Relaxed point defects in Cd2Sn2As3P (C2)

Each is one defect in a periodic cell, named by the atoms that it adds and removes. Nearby atoms may have rearranged, and its site needn't be the most stable one. Unless it was free, the lattice is the bulk crystal's, which may come from another functional.

One interstitial Sn atom (As18Cd12P6Sn13, charge +4), loosely relaxed in r2SCAN+rVV10:
49
Lattice="-3.9209 9.1163 -5.3964 3.9209 9.1163 5.3964 5.449 0 -10.7833" pbc="T T T"
As 2.797 7.57 -12.214
As 2.81 13.645 -12.073
Cd 0.773 9.056 -11.501
As 5.407 4.379 -10.822
Sn 3.231 2.985 -10.214
Cd 3.439 6.296 -10.055
Cd 3.516 12.15 -10.019
As 1.458 10.612 -9.499
As 1.446 4.635 -9.195
Sn 5.949 8.991 -8.882
Sn 6.265 2.979 -8.666
Sn 6.085 15.051 -8.725
P 4.044 1.711 -8.117
P 4.086 13.677 -8.069
P 4.056 7.64 -8.029
Sn 2.051 9.059 -7.492
Sn 2.048 15.036 -7.429
Sn 2 3.036 -7.129
As 0.119 7.495 -6.768
As 6.978 10.382 -6.815
As 0.018 13.579 -6.687
Cd -1.901 9.087 -6.154
Cd 4.557 12.078 -6.203
Cd 4.695 6.078 -6.145
As 2.666 16.64 -5.495
As 2.697 10.485 -5.393
As 2.743 4.574 -5.232
Cd 0.7 6.102 -4.614
Cd 0.788 12.145 -4.642
Cd 7.475 8.844 -4.547
As -1.223 10.546 -4.076
As 5.345 7.476 -4.017
Sn 3.361 9.005 -3.365
Sn 3.142 15.25 -3.383
Sn 3.388 2.952 -3.329
P 1.487 1.432 -2.767
P 1.341 7.637 -2.711
P 1.308 13.705 -2.719
Sn -0.446 2.881 -2.27
Sn -0.616 9.056 -2.052
Sn -0.641 15.12 -1.993
As 3.939 10.55 -1.353
Cd 2.09 6.251 -0.757
Cd 1.969 12.18 -0.8
As 0.002 10.588 -0.053
As 0.12 16.566 0.022
Cd 4.636 9.088 0.7
As 2.636 13.601 1.295
As 2.611 7.569 1.43

As in place of one Cd atom (As19Cd11P6Sn12, charge +3), relaxed in r2SCAN+rVV10:
48
Lattice="-3.9209 9.1163 -5.3964 3.9209 9.1163 5.3964 5.449 0 -10.7833" pbc="T T T"
As 2.712 7.576 -12.096
As 2.829 13.647 -12.142
As 0.799 9.076 -11.494
As 5.406 4.452 -10.742
Cd 3.53 12.155 -10.118
Cd 3.447 6.053 -9.951
As 1.432 10.524 -9.533
Sn 5.952 15.11 -8.799
Sn 6.12 2.951 -8.701
Sn 6.158 9.04 -8.746
P 4.149 7.634 -8.115
P 4.03 13.651 -8.089
P 4.121 1.403 -7.946
Sn 2.093 15.143 -7.524
Sn 2.136 8.967 -7.443
Sn 2.045 2.899 -7.346
As 0.135 13.589 -6.762
As 0.098 7.538 -6.747
As 6.754 10.558 -6.705
Cd 4.701 6.077 -6.175
Cd -1.934 9.117 -6.16
Cd 4.688 12.097 -6.171
As 2.703 4.512 -5.423
As 2.681 10.553 -5.433
As 2.789 16.712 -5.418
Cd 0.717 6.086 -4.629
Cd 7.371 9.058 -4.614
Cd 0.755 12.16 -4.631
As 5.285 7.562 -4.076
As -1.274 10.573 -4.057
As 5.417 13.499 -4.052
Sn 3.295 3 -3.405
Sn 3.249 9.03 -3.369
Sn 3.477 15.085 -3.327
P 1.408 13.759 -2.76
P 1.362 1.578 -2.669
P 1.279 7.591 -2.655
Sn -0.593 15.134 -2.061
Sn -0.646 2.972 -2.016
Sn -0.622 9.13 -2.002
As 3.922 10.561 -1.355
Cd 1.972 6.006 -0.757
Cd 1.993 12.268 -0.759
As 0.075 10.594 0.028
As -0.004 16.657 -0.027
Cd 4.645 9.205 0.777
As 2.701 7.507 1.307
As 2.594 13.677 1.421

Cd in place of one P atom (As18Cd13P5Sn12, charge -1), relaxed in r2SCAN+rVV10:
48
Lattice="-3.9209 9.1163 -5.3964 3.9209 9.1163 5.3964 5.449 0 -10.7833" pbc="T T T"
As 2.887 13.729 -12.151
As 3.021 7.367 -12.122
Cd 0.865 8.658 -11.54
As 5.312 10.574 -10.666
Cd 3.339 12.243 -10.018
Cd 3.594 5.952 -9.947
As 1.351 10.533 -9.615
Sn 6.114 15.114 -8.781
Sn 6.186 2.955 -8.678
Sn 6.083 9.083 -8.655
Cd 4.089 1.325 -8.092
P 4.09 7.645 -8.091
P 4.09 13.752 -8.088
Sn 1.995 2.957 -7.498
Sn 2.097 9.083 -7.524
Sn 2.065 15.115 -7.4
As 0.09 13.552 -6.766
As 0.112 7.582 -6.745
As 6.829 10.53 -6.562
Cd 4.582 5.948 -6.238
Cd 4.842 12.241 -6.159
Cd -1.804 9.265 -6.094
As 2.868 10.572 -5.512
As 2.558 4.487 -5.428
As 2.56 16.677 -5.362
Cd 0.946 12.156 -4.689
Cd 0.678 6.134 -4.58
Cd 7.314 8.654 -4.635
As 5.156 7.363 -4.061
As -1.09 10.674 -3.999
As 5.293 13.729 -4.027
Sn 3.308 2.981 -3.442
Sn 3.329 9.103 -3.396
Sn 3.284 15.19 -3.347
P 1.365 1.555 -2.698
P 1.365 7.696 -2.697
P 1.365 13.701 -2.699
Sn -0.554 15.191 -2.051
Sn -0.579 2.979 -1.952
Sn -0.597 9.105 -1.999
As 3.82 10.675 -1.399
Cd 2.048 6.13 -0.814
Cd 1.785 12.158 -0.708
As 0.169 4.484 0.035
As 0.17 16.676 -0.035
Cd 4.533 9.266 0.697
As 2.617 7.582 1.347
As 2.641 13.551 1.371

Cd in place of one P atom (As18Cd13P5Sn12, charge -3), loosely relaxed in r2SCAN+rVV10:
48
Lattice="-3.9209 9.1163 -5.3964 3.9209 9.1163 5.3964 5.449 0 -10.7833" pbc="T T T"
As 2.83 7.483 -12.171
Cd 0.64 9.036 -12.085
As 2.866 13.709 -12.14
As 5.313 10.483 -10.75
Cd 3.523 6.014 -10.05
Cd 3.356 12.117 -10.063
As 1.281 10.481 -9.698
Sn 6.241 3.105 -8.814
Sn 6.134 15.04 -8.77
Cd 3.962 1.744 -8.672
Sn 6.059 9.355 -8.43
P 4.079 7.686 -8.186
P 4.103 13.643 -8.105
Sn 2.064 9.053 -7.581
Sn 1.937 2.972 -7.438
Sn 2.072 15.026 -7.376
As 0.042 7.603 -6.735
As 0.063 13.532 -6.732
Cd 4.57 5.995 -6.365
Cd -1.914 9.281 -6.167
Cd 4.958 12.212 -6.125
As 7.069 10.594 -5.972
As 2.907 10.562 -5.583
As 2.628 16.726 -5.464
As 2.571 4.53 -5.424
Cd 0.984 12.116 -4.682
Cd 0.621 6.09 -4.607
Cd 7.446 8.394 -4.213
As 5.131 7.259 -4.054
As -1.125 10.684 -4.114
As 5.244 13.76 -3.986
Sn 3.324 2.989 -3.453
Sn 3.354 9.106 -3.444
Sn 3.263 15.269 -3.396
P 1.33 1.604 -2.753
P 1.342 7.733 -2.795
P 1.365 13.728 -2.734
Sn -0.675 9.106 -2.092
Sn -0.597 15.181 -2.111
Sn -0.551 3.009 -1.797
As 3.781 10.638 -1.384
Cd 2.178 6.332 -0.846
Cd 1.714 12.157 -0.737
As 0.269 4.734 -0.036
As 0.175 16.574 -0.049
Cd 4.529 9.188 0.701
As 2.516 7.677 1.422
As 2.639 13.449 1.426

Cd in place of one As atom (As17Cd13P6Sn12, charge -3), relaxed in r2SCAN+rVV10:
48
Lattice="-3.9209 9.1163 -5.3964 3.9209 9.1163 5.3964 5.449 0 -10.7833" pbc="T T T"
As 2.69 7.721 -12.327
As 2.692 13.532 -11.999
Cd 0.549 8.961 -11.26
As 5.436 10.453 -10.779
As 5.392 16.579 -10.786
Cd 4.912 4.287 -10.554
Cd 3.83 6.717 -10.245
Cd 3.544 12.128 -9.965
As 2.253 4.515 -9.676
As 1.452 10.6 -9.384
Sn 6.028 15.05 -8.755
Sn 6.085 8.991 -8.694
Sn 6.035 2.84 -8.619
P 4.035 13.669 -7.99
P 4.133 1.311 -7.893
P 4.042 7.7 -7.948
Sn 2.261 2.943 -7.582
Sn 1.997 15.101 -7.38
Sn 2.072 9.146 -7.31
As 0.097 7.523 -6.864
As 6.833 10.546 -6.817
Cd -1.957 9.048 -6.159
Cd 4.555 5.984 -6.086
Cd 4.884 12.165 -6.058
As 2.562 4.399 -5.403
As 2.749 10.71 -5.308
As 2.654 16.364 -5.206
Cd 0.631 6.148 -4.688
Cd 0.651 12.29 -4.702
Cd 7.395 9.138 -4.62
As -1.288 10.592 -4.08
As 5.337 7.525 -4.048
Sn 3.297 2.95 -3.347
Sn 3.33 9.059 -3.349
Sn 3.574 14.664 -3.304
P 1.369 1.433 -2.779
P 1.382 7.578 -2.675
P 1.206 13.738 -2.685
Sn -0.53 2.981 -2.119
Sn -0.595 9.052 -2.142
Sn -0.777 15.045 -2.007
As 3.728 4.615 -1.369
As 4.054 10.649 -1.416
Cd 1.87 12.112 -0.871
Cd 1.401 6.076 -0.55
Cd 4.681 9.054 0.644
As 2.572 13.556 1.239
As 2.626 7.494 1.347

Cd in place of one Sn atom (As18Cd13P6Sn11, charge -2), relaxed in r2SCAN+rVV10:
48
Lattice="-3.9209 9.1163 -5.3964 3.9209 9.1163 5.3964 5.449 0 -10.7833" pbc="T T T"
As 2.826 13.607 -12.155
As 2.803 7.576 -12.143
Cd 0.73 9.133 -11.559
As 5.381 10.527 -10.793
Cd 3.524 6.055 -10.1
Cd 3.46 12.236 -10.039
As 1.458 10.58 -9.439
Sn 6.077 9.038 -8.766
Sn 6.074 15.163 -8.751
Cd 6.024 2.924 -8.724
P 4.021 1.526 -8.072
P 4.098 7.601 -8.103
P 4.117 13.716 -8.05
Sn 2.078 2.893 -7.409
Sn 2.13 9.035 -7.439
Sn 2.101 15.107 -7.411
As 0.104 7.533 -6.764
As 6.783 10.56 -6.763
As 0.102 13.587 -6.725
Cd 4.749 6.04 -6.158
Cd -1.869 9.172 -6.108
Cd 4.781 12.153 -6.127
As 2.723 4.461 -5.405
As 2.786 10.552 -5.407
As 2.713 16.617 -5.365
Cd 0.747 6.062 -4.65
Cd 7.36 9.111 -4.593
Cd 0.754 12.085 -4.622
As 5.331 7.503 -4.029
As -1.282 10.595 -4.019
As 5.389 13.607 -4.002
Sn 3.353 2.962 -3.357
Sn 3.344 9.036 -3.348
Sn 3.349 15.086 -3.348
P 1.359 1.558 -2.696
P 1.384 7.594 -2.696
P 1.331 13.719 -2.708
Sn -0.611 9.042 -2.11
Sn -0.608 3.033 -2.032
Sn -0.662 15.127 -1.975
As 3.927 10.579 -1.325
Cd 1.947 6.04 -0.752
Cd 1.877 12.151 -0.765
As 0.024 4.454 0.004
As 0.028 16.695 0.001
Cd 4.648 9.114 0.768
As 2.603 13.616 1.315
As 2.636 7.511 1.362

Sn in place of one Cd atom (As18Cd11P6Sn13, charge +2), relaxed in r2SCAN+rVV10:
48
Lattice="-3.9209 9.1163 -5.3964 3.9209 9.1163 5.3964 5.449 0 -10.7833" pbc="T T T"
As 2.822 7.512 -12.131
As 2.821 13.629 -12.138
Sn 0.799 9.078 -11.491
As 5.431 4.463 -10.763
Cd 3.528 12.162 -10.083
Cd 3.46 6.04 -9.969
As 1.454 10.587 -9.424
Sn 6.016 15.104 -8.796
Sn 6.115 2.967 -8.73
Sn 6.112 9.039 -8.746
P 4.093 1.504 -8.052
P 4.113 7.631 -8.105
P 4.066 13.678 -8.088
Sn 2.092 15.118 -7.505
Sn 2.055 2.94 -7.381
Sn 2.12 8.988 -7.406
As 0.111 13.603 -6.754
As 0.085 7.532 -6.745
As 6.739 10.566 -6.728
Cd 4.705 6.079 -6.171
Cd -1.942 9.113 -6.16
Cd 4.691 12.116 -6.163
As 2.717 4.503 -5.41
As 2.702 10.555 -5.406
As 2.696 16.637 -5.394
Cd 0.732 6.082 -4.632
Cd 7.373 9.082 -4.643
Cd 0.75 12.156 -4.637
As 5.32 7.55 -4.066
As -1.278 10.569 -4.059
As 5.379 13.548 -4.049
Sn 3.299 2.996 -3.375
Sn 3.301 9.035 -3.363
Sn 3.407 15.089 -3.33
P 1.357 1.563 -2.68
P 1.325 7.61 -2.678
P 1.373 13.728 -2.729
Sn -0.64 2.967 -2.024
Sn -0.601 9.102 -2.026
Sn -0.613 15.13 -2.05
As 3.963 10.562 -1.353
Cd 1.974 6.045 -0.758
Cd 1.989 12.214 -0.762
As 0.048 10.573 0.014
As -0.004 16.649 -0.018
Cd 4.622 9.175 0.78
As 2.656 7.517 1.331
As 2.624 13.638 1.382
